Relaxed structures: amorphous Al48Hf42Si5Zr5 oxynitride with 33% N

A learned potential made each cell by melting and quenching, and DFT then relaxed it at 0 K.

A cell of the glass, with its volume free (Al19Hf16N19O40Si2Zr2), relaxed in r2SCAN+rVV10:
98
Lattice="10.6506 0 0 0 10.6506 0 0 0 10.6506" pbc="T T T"
Hf 10.421 0.897 0.119
Hf 2.747 3.097 0.123
O 2.047 4.923 0.065
N 8.901 2.39 0.279
N 4.618 4.208 0.278
Hf 3.602 6.169 0.358
O 7.165 10.518 0.358
O 2.806 8.164 0.548
Al 7.229 1.653 0.64
N 0.547 7.21 0.715
Al 4.393 8.935 0.655
N 8.185 7.634 0.779
O 9.987 4.85 0.907
Al 6.82 6.373 0.906
O 1.387 10.395 1.011
N 5.238 7.334 1.087
N 0.98 2.381 1.155
Al 10.001 3.209 1.623
O 3.697 2.224 1.724
Hf 8.449 9.542 1.841
Hf 9.614 6.684 1.858
O 4.409 10.145 1.909
Hf 1.425 8.597 2.039
O 9.406 0.616 2.157
Hf 5.365 3.808 2.239
Hf 2.162 1.163 2.368
N 6.597 2.006 2.373
N 3.691 5.267 2.424
N 6.633 5.597 2.747
O 10.069 8.558 2.672
Al 5.637 0.394 2.84
Zr 4.742 6.831 3.209
O 9.408 2.938 3.252
O 7.251 10.338 3.278
Al 8.24 1.398 3.435
N 2.758 7.891 3.5
Al 2.817 4.114 3.567
O 9.215 6.175 3.742
O 1.754 10.271 3.671
O 1.866 2.541 3.875
O 4.419 3.412 4.042
O 4.356 0.58 4.143
O 1.621 5.141 4.24
Si 7.68 5.797 4.167
Al 3.583 9.504 4.219
O 5.172 8.676 4.345
Al 9.252 3.324 4.983
Al 4.485 2.047 5.116
N 7.776 4.368 5.061
Hf 2.294 6.664 5.171
Al 1.115 10.06 5.316
N 8.551 1.634 5.451
N 4.368 6.278 5.454
N 7.34 7.032 5.459
Al 1.387 2.436 5.594
O 10.144 9.447 5.619
Al 5.59 7.683 5.761
O 2.735 9.495 5.869
O 0.101 3.61 5.993
O 0.708 0.917 6.111
O 5.862 2.047 6.129
O 0.464 6.968 6.056
O 3.052 2.244 6.178
Hf 9.288 7.701 6.409
Si 7.371 1.98 6.676
Hf 7.443 5.206 6.862
O 2.384 5.402 6.96
Hf 9.646 0.19 7.173
O 4.822 8.458 7.17
Hf 0.413 5.272 7.332
Al 4.116 5.533 7.292
Al 3.534 9.649 7.542
O 7.599 0.579 7.631
N 9.116 5.968 7.557
O 4.491 0.5 7.831
Al 3.735 2.121 7.799
N 7.658 3.288 7.841
O 4.436 3.791 7.828
O 5.861 5.977 7.837
N 9.696 8.848 8.168
O 2.076 9.43 8.445
Al 5.386 7.676 8.704
O 10.358 1.024 8.799
N 6.954 8.617 8.837
O 0.859 6.661 8.867
O 3.964 6.535 9.042
O 2.674 2.11 9.148
O 0.09 4.284 9.114
Hf 6.189 10.505 9.064
Zr 5.819 3.938 9.352
Hf 8.816 3.887 9.502
Hf 0.752 8.526 9.472
O 4.622 9.291 9.615
Al 8.506 8.523 9.672
O 6.131 1.939 9.89
N 7.312 5.021 10.313
Al 0.536 5.636 10.329
O 9.69 9.616 10.634

A cell of the glass, with its volume free (Al18Hf17N20O39Si2Zr2), relaxed in r2SCAN+rVV10:
98
Lattice="10.4803 0 0 0 10.4803 0 0 0 10.4803" pbc="T T T"
Hf 6.769 9.11 0.05
O 3.714 4.481 0.114
Al 4.568 6.147 0.163
O 9.701 1.085 0.441
Hf 7.197 4.74 0.444
Al 4.336 2.834 0.556
O 6.947 0.59 0.695
Si 2.619 0.469 0.808
N 2.963 6.866 0.787
Hf 9.693 6.859 0.833
O 4.069 1.134 0.873
O 0.543 3.559 1.178
O 0.509 8.519 1.219
O 3.124 9.459 1.321
Hf 2.117 5.017 1.431
O 5.7 5.848 1.577
O 5.739 3.202 1.668
Al 2.104 8.087 1.794
N 1.501 1.055 1.926
O 5.912 8.631 1.94
O 8.292 5.707 1.955
O 8.553 2.722 2.141
O 3.129 3.2 2.094
Hf 10.12 1.226 2.648
Hf 6.84 1.7 2.637
Hf 9.78 4.261 2.703
N 0.397 6.097 2.778
Hf 6.52 7.054 3.083
Hf 4.34 9.393 3.104
O 8.319 0.342 3.239
Al 2.272 2.118 3.35
O 3.013 5.467 3.282
Zr 4.629 4.07 3.416
O 5.399 0.548 3.504
N 2.368 8.287 3.606
N 0.438 2.75 3.804
N 8.199 7.889 4.113
O 0.136 10.045 4.06
O 2.801 0.268 4.175
Al 1.903 6.564 4.222
Al 9.551 6.587 4.247
N 6.425 2.892 4.35
O 5.662 5.589 4.399
N 5.268 8.104 4.413
Al 8.882 9.61 4.381
Si 1.687 9.568 4.503
N 9.043 4.839 4.614
N 3.486 2.796 4.656
Hf 5.035 1.561 5.294
Al 10.396 3.692 5.316
O 0.425 7.059 5.263
Al 7.64 3.853 5.469
Al 4.697 6.664 5.486
O 2.969 6.428 5.726
Hf 6.656 8.666 5.963
O 8.278 10.079 5.983
O 9.036 2.823 6.139
O 1.373 4.166 6.112
O 1.564 9.262 6.127
O 5.488 10.242 6.152
Al 2.612 2.8 6.422
O 1.215 1.584 6.809
O 3.586 1.227 7.003
O 6.051 2.189 6.982
O 7.117 4.724 6.977
N 5.631 7.167 7.013
Al 2.422 5.42 7.133
Hf 0.197 7.845 7.159
N 3.63 4.061 7.35
N 8.614 7.812 7.274
Hf 9.854 1.842 7.624
O 0.722 5.968 7.808
Al 8.378 9.738 7.82
Hf 2.091 10.415 7.826
O 10.179 10.161 7.961
Zr 5.34 0.582 8.145
Hf 5.398 3.775 8.093
Hf 7.372 6.383 8.094
Al 4.577 7.891 8.362
O 3.866 9.529 8.366
O 3.265 6.629 8.461
N 6.624 9.442 8.456
O 8.224 0.97 8.565
N 1.241 8.513 8.895
N 10.445 3.148 8.981
Al 10.288 4.971 9.127
O 4.979 2.295 9.379
O 5.894 5.293 9.441
Al 1.988 7.008 9.644
N 8.611 5.724 9.696
N 1.708 0.725 9.82
O 5.382 7.639 9.937
O 7.525 3.116 9.984
Hf 0.016 9.648 10.115
Al 8.089 1.538 10.219
N 0.738 5.877 10.416
N 8.699 8.594 10.437
Al 0.624 2.23 10.452

A cell of the glass, with its volume free (Al19Hf16N19O40Si2Zr2), relaxed in r2SCAN+rVV10:
98
Lattice="10.6153 0 0 0 10.6153 0 0 0 10.6153" pbc="T T T"
O 9.372 8.698 0.077
Al 4.619 1.33 0.303
O 3.015 0.529 0.358
Al 2.694 9.439 0.745
Hf 7.875 10.118 0.705
O 5.894 0.096 0.841
Al 4.452 6.854 0.77
O 7.917 1.706 0.947
Hf 9.768 6.751 0.872
Hf 1.769 4.841 1.11
O 7.861 6.233 1.185
Al 6.645 2.84 1.586
N 4.068 8.522 1.587
Zr 0.273 0.424 1.857
N 5.022 2.003 2.118
N 10.5 5.069 2.085
N 7.025 8.609 2.075
N 5.338 6.11 2.17
O 2.442 3.33 2.254
Si 6.818 6.921 2.306
O 1.67 9.61 2.279
O 2.068 6.437 2.536
N 9.082 10.37 2.484
O 7.623 3.765 2.646
O 9.9 7.633 2.641
Hf 5.466 9.865 2.613
Al 9.342 3.756 2.722
N 10.4 2.164 2.966
Si 3.793 2.727 2.995
Hf 2.882 8.08 3.381
Hf 8.512 8.619 3.826
Hf 0.36 6.186 3.896
N 7.252 6.726 3.934
O 2.879 1.723 4.03
O 4.198 3.909 3.993
Hf 5.251 5.543 4.108
O 3.947 9.751 4.06
Hf 9.217 0.967 4.341
Zr 1.178 3.061 4.303
O 9.467 4.354 4.459
N 6.693 10.102 4.498
O 1.375 7.927 4.705
Al 8.088 5.441 4.935
O 4.025 6.956 4.874
Al 3.445 0.427 5.096
N 1.481 4.91 5.08
N 9.689 9.81 5.077
O 6.518 4.442 5.216
O 9.544 6.87 5.24
O 7.892 1.998 5.463
Al 6.449 0.984 5.673
N 0.14 2.088 5.788
O 2.074 10.577 6.042
O 4.668 1.245 6.102
Al 6.459 9.12 6.14
Hf 0.556 9.096 6.182
Hf 9.17 3.252 6.707
O 8.248 5.07 6.698
Al 4.098 6.987 6.687
Al 1.534 5.426 6.785
N 7.662 8.017 6.906
Al 1.151 1.182 7.043
Al 6.184 4.288 6.973
O 5.005 8.49 7.027
O 6.71 0.005 7.085
O 5.527 5.987 7.217
Hf 9.153 6.819 7.355
O 0.082 4.863 7.638
N 2.656 6.488 7.656
O 0.189 10.566 7.727
Al 4.204 1.9 7.808
O 7.341 3.038 7.772
N 4.65 3.626 7.761
N 0.125 7.959 7.833
O 2.399 1.696 8.207
Hf 6.393 7.466 8.438
O 9.819 2.69 8.533
Al 6.468 10.558 8.78
O 5.1 1.008 9.108
O 8.078 6.414 9.096
Hf 0.143 9.378 9.332
O 8.033 0.463 9.419
Al 10.516 4.242 9.353
Al 2.042 6.874 9.366
Hf 4.561 4.393 9.61
O 6.478 9.039 9.616
Hf 8.051 2.513 9.65
Al 2.026 1.833 10.037
N 1.833 8.57 10.041
O 0.533 5.939 10.108
O 5.711 6.271 10.077
O 1.133 3.391 10.309
O 8.964 4.341 10.264
O 3.627 2.798 10.353
Al 7.352 5.292 10.36
O 0.508 0.67 10.482
N 6.382 3.679 10.482
N 3.165 5.835 10.532

A cell of the glass, with its volume free (Al18Hf17N20O39Si2Zr2), relaxed in r2SCAN+rVV10:
98
Lattice="10.4492 0 0 0 10.4492 0 0 0 10.4492" pbc="T T T"
O 8.641 10.266 0.221
Hf 9.485 4.842 0.334
O 5.814 9.622 0.289
Al 2.623 0.823 0.414
Hf 9.976 1.613 0.382
N 3.405 2.495 0.42
Al 4.871 5.204 0.521
O 3.052 5.178 0.626
Al 2.001 3.637 0.939
O 3.46 8.107 1.02
O 5.848 3.748 1.127
Zr 1.775 6.838 1.074
O 0.21 8.213 1.4
O 7.808 7.939 1.464
O 0.762 5.02 1.732
O 8.061 5.414 1.836
N 8.993 2.998 1.858
O 3.295 0.382 2.015
Zr 6.913 9.709 1.951
O 6.687 1.385 2.089
N 1.205 2.191 2.073
Al 7.336 3.834 2.087
Hf 4.692 2.292 2.162
O 5.246 6.042 2.183
Al 6.931 6.685 2.361
Hf 3.504 8.81 2.887
O 9.019 10.249 2.879
Al 10.329 8.998 2.958
Hf 0.178 3.591 3.137
Al 1.944 0.92 3.18
N 2.493 6.816 3.161
N 5.531 9.116 3.221
N 3.874 3.678 3.438
Hf 8.252 1.581 3.514
Al 3.944 5.566 3.47
N 1.535 9.591 3.493
O 7 3.597 3.839
O 4.7 1.167 3.86
O 10 7.55 4.012
O 7.154 6.661 4.094
Al 1.11 6.604 4.444
N 9.657 2.503 4.646
N 0.572 4.897 4.751
Al 5.529 10.231 4.783
O 7.182 0.623 4.873
N 2.054 1.38 5.001
Al 8.584 7.145 4.995
O 3.663 8.792 5.073
Hf 3.882 2.341 5.249
N 4.641 6.13 5.201
Hf 6.509 4.945 5.323
Hf 1.757 9.579 5.616
Al 0.355 1.53 5.693
O 8.391 5.588 5.833
Si 4.628 7.704 5.838
O 6.003 8.597 5.86
Hf 9.7 4.134 6.048
N 10.336 10.278 5.961
O 1.349 7.49 6.062
O 4.93 3.821 6.248
N 5.056 0.885 6.286
O 8.541 8.269 6.341
Al 6.889 1.296 6.518
O 7.52 3.035 6.736
O 0.223 2.566 7.109
Si 9.377 9.549 7.088
Al 6.982 8.775 7.34
Hf 4.335 5.349 7.418
O 6.364 5.712 7.412
O 4.199 7.429 7.423
O 2.598 10.104 7.393
N 7.912 0.002 7.502
O 0.04 5.13 7.652
Al 4.281 0.4 7.881
O 3.08 2.572 7.953
Hf 0.965 6.907 8.014
O 2.457 5.386 8.154
Hf 1.362 3.617 8.312
N 10.388 8.84 8.343
O 5.509 9.497 8.255
Hf 7.024 3.38 8.699
N 5.673 1.687 8.84
N 7.664 8.048 8.942
Al 1.63 9.705 8.907
Al 6.963 6.388 8.99
O 4.991 4.304 9.175
Al 4.245 2.704 9.295
O 2.267 7.947 9.296
Hf 7.042 0.255 9.406
O 8.279 2.078 9.573
N 7.928 4.971 9.554
Hf 4.403 8.417 9.641
O 3.492 10.337 9.583
O 5.404 6.63 9.947
O 0.025 6.505 9.996
N 0.507 3.417 10.104
N 0.988 0.382 10.199
Hf 9.254 8.37 10.188

A cell of the glass, with its volume free (Al20Hf16N20O40Si2Zr2), relaxed in r2SCAN+rVV10:
100
Lattice="10.6866 0 0 0 10.6866 0 0 0 10.6866" pbc="T T T"
Al 8.393 5.533 0.248
Hf 1.495 1.566 0.507
Hf 1.517 4.835 0.578
O 5.439 1.271 0.673
N 9.616 8.812 0.748
N 6.899 6.594 0.819
O 5.216 3.984 0.91
Zr 4.354 10.119 0.889
Hf 9.249 2.596 1.04
Al 4.179 2.445 1.113
O 3.189 5.951 1.195
N 10.223 0.765 1.357
N 2.614 3.403 1.412
Hf 7.63 8.559 1.504
N 3.028 0.827 1.609
N 8.598 4.572 1.775
N 0.598 6.048 2.018
Si 10.035 9.886 2.035
O 5.897 9.308 2.154
O 7.743 1.993 2.309
Hf 2.191 7.367 2.307
O 3.354 9.005 2.263
Al 7.217 5.651 2.437
O 10.643 3.161 2.614
Hf 4.074 4.777 2.642
O 0.646 9.145 2.732
O 4.627 2.494 2.984
O 8.09 7.055 3.113
N 8.63 9.794 3.079
Al 6.386 2.762 3.209
Hf 10.097 5.06 3.209
O 6.176 4.539 3.314
Al 3.317 1.217 3.355
N 4.08 6.753 3.437
Al 8.281 0.83 3.591
Hf 4.775 8.631 3.775
Al 0.394 2.542 4.195
O 4.305 0.059 4.266
O 2.096 2.034 4.34
O 6.816 1.501 4.447
O 3.182 4.556 4.45
O 1.561 7.325 4.368
Al 0.687 8.84 4.457
O 9.75 1.352 4.616
N 0.369 4.133 5.042
O 9.124 5.765 5.046
Hf 8.362 7.731 5.027
O 6.385 8.21 5.043
O 1.438 10.273 5.156
Al 5.403 0.944 5.339
Hf 3.222 6.399 5.421
Al 2.908 3.18 5.468
O 3.678 8.499 5.5
N 10.006 8.816 5.711
O 4.44 2.31 5.876
Si 10.172 4.973 6.161
Al 2.726 9.765 6.236
Hf 10.303 0.263 6.264
O 4.952 6.021 6.32
O 6.098 10.644 6.583
Al 5.91 7.424 6.651
O 7.675 7.1 6.94
O 10.621 6.408 6.951
O 7.292 2.614 7.236
N 2.651 3.693 7.187
O 3.562 0.268 7.307
Al 0.213 8.162 7.28
N 0.754 1.368 7.408
O 2.612 6.612 7.384
Al 7.235 0.938 7.517
O 8.776 0.084 7.674
N 9.708 4.239 7.669
N 1.716 9.161 7.678
O 5.132 8.407 7.847
Hf 4.072 2.364 8.002
Al 3.335 5.175 8.241
Al 4.979 10.1 8.155
Hf 8.987 6.301 8.312
Hf 0.974 3.194 8.356
Al 1.916 0.25 8.515
Al 8.188 3.387 8.502
O 5.911 0.855 8.806
O 4.768 4.011 8.823
N 9.835 8.273 8.795
Hf 2.994 7.989 9.01
O 1.915 4.88 9.317
N 7.585 4.991 9.335
N 2.596 1.879 9.384
O 4.221 6.387 9.367
N 3.848 9.718 9.688
Zr 9.437 10.269 9.766
O 0.733 0.035 9.87
N 8.313 2.026 9.908
Hf 5.661 5.317 10.184
O 9.906 6.073 10.237
Al 6.822 1.042 10.347
Al 10.623 7.693 10.413
O 0.244 3.181 10.495
O 1.686 7.7 10.578
O 7.431 10.075 10.645

A cell of the glass, with its volume free (Al20Hf17N20O42Si2Zr2), relaxed in r2SCAN+rVV10:
103
Lattice="10.7925 0 0 0 10.7925 0 0 0 10.7925" pbc="T T T"
N 8.32 6.13 0.04
O 5.256 5.93 0.366
N 5.828 8.476 0.392
Zr 10.559 8.744 0.596
Al 7.419 7.593 0.68
Hf 7.931 2.274 0.794
O 3.511 7.436 1.087
N 7.006 0.564 1.175
O 0.415 7.015 1.17
O 8.559 8.867 1.178
O 3.384 10.404 1.211
O 3.705 2.236 1.295
O 10.087 4.53 1.266
Hf 0.299 2.812 1.485
N 6.698 3.794 1.613
Al 5.217 6.97 1.812
O 10.039 10.656 1.938
Hf 8.2 5.24 1.951
Si 3.13 0.941 2.141
Al 8.289 10.389 2.063
O 1.179 9.299 2.191
N 7.009 6.859 2.306
O 9.182 2.419 2.541
N 1.476 1.192 2.635
Hf 0.444 5.715 2.707
Hf 2.8 8.234 2.722
N 1.411 3.939 2.811
Hf 5.399 2.731 2.984
Si 0.518 10.582 2.997
N 4.029 1.221 3.549
O 9.456 5.692 3.612
N 4.598 7.144 3.669
O 8.183 0.042 3.804
N 1.734 6.938 3.871
Al 8.505 1.846 4.042
N 4.262 3.995 4.009
Al 6.732 7.264 4.008
Hf 2.457 2.935 4.242
O 6.184 9.016 4.355
N 3.069 9.377 4.524
N 6.803 2.497 4.554
N 0.267 10.159 4.634
O 6.965 5.68 4.763
Hf 3.466 5.757 4.839
O 8.304 7.91 4.872
Al 4.621 8.562 4.941
Al 3.51 0.276 5.01
Al 7.744 9.573 4.97
O 9.578 2.045 5.432
Hf 1.236 8.43 5.4
Al 6.188 4.246 5.56
O 2.013 4.434 5.573
Hf 8.831 6.054 5.692
N 2.406 1.396 5.993
O 10.265 4.67 6.093
O 10.736 7.076 6.087
O 4.87 0.287 6.205
Zr 0.339 0.867 6.218
O 4.878 5.341 6.278
Hf 6.656 1.445 6.367
O 7.76 4.221 6.54
O 2.522 6.767 6.502
Al 0.959 5.597 6.589
N 7.426 10.217 6.618
O 4.663 8.473 6.731
Al 9.466 3.328 6.898
N 5.417 2.875 7.186
O 1.848 8.993 7.399
Al 5.766 9.715 7.411
O 8.545 6.884 7.618
Hf 3.839 1.588 7.661
O 8.121 2.037 7.69
N 10.253 10.415 7.672
N 0.085 2.351 7.803
Al 3.287 7.912 7.787
Hf 8.536 8.963 8.065
O 2.823 3.347 8.206
Hf 4.438 4.726 8.181
Al 7.357 3.703 8.332
O 0.751 5.272 8.392
O 5.389 0.259 8.612
O 9.08 4.198 8.601
Al 0.581 9.289 8.595
Al 1.113 3.555 8.747
O 6.629 8.75 8.666
O 3.86 6.561 8.84
Hf 9.526 1.199 8.898
O 6.285 5.014 8.874
Hf 9.559 6.067 9.225
N 10.161 8.138 9.361
O 3.628 8.915 9.415
O 3.099 1.076 9.577
O 8.297 10.435 9.577
O 7.078 2.904 9.924
O 4.482 3.688 10.036
O 1.139 9.939 10.167
Al 4.459 7.455 10.309
Al 2.868 10.247 10.301
Hf 6.365 10.204 10.269
Al 3.17 2.661 10.46
O 1.457 3.167 10.51
Al 6.014 4.409 10.647
O 9.793 1.908 10.749
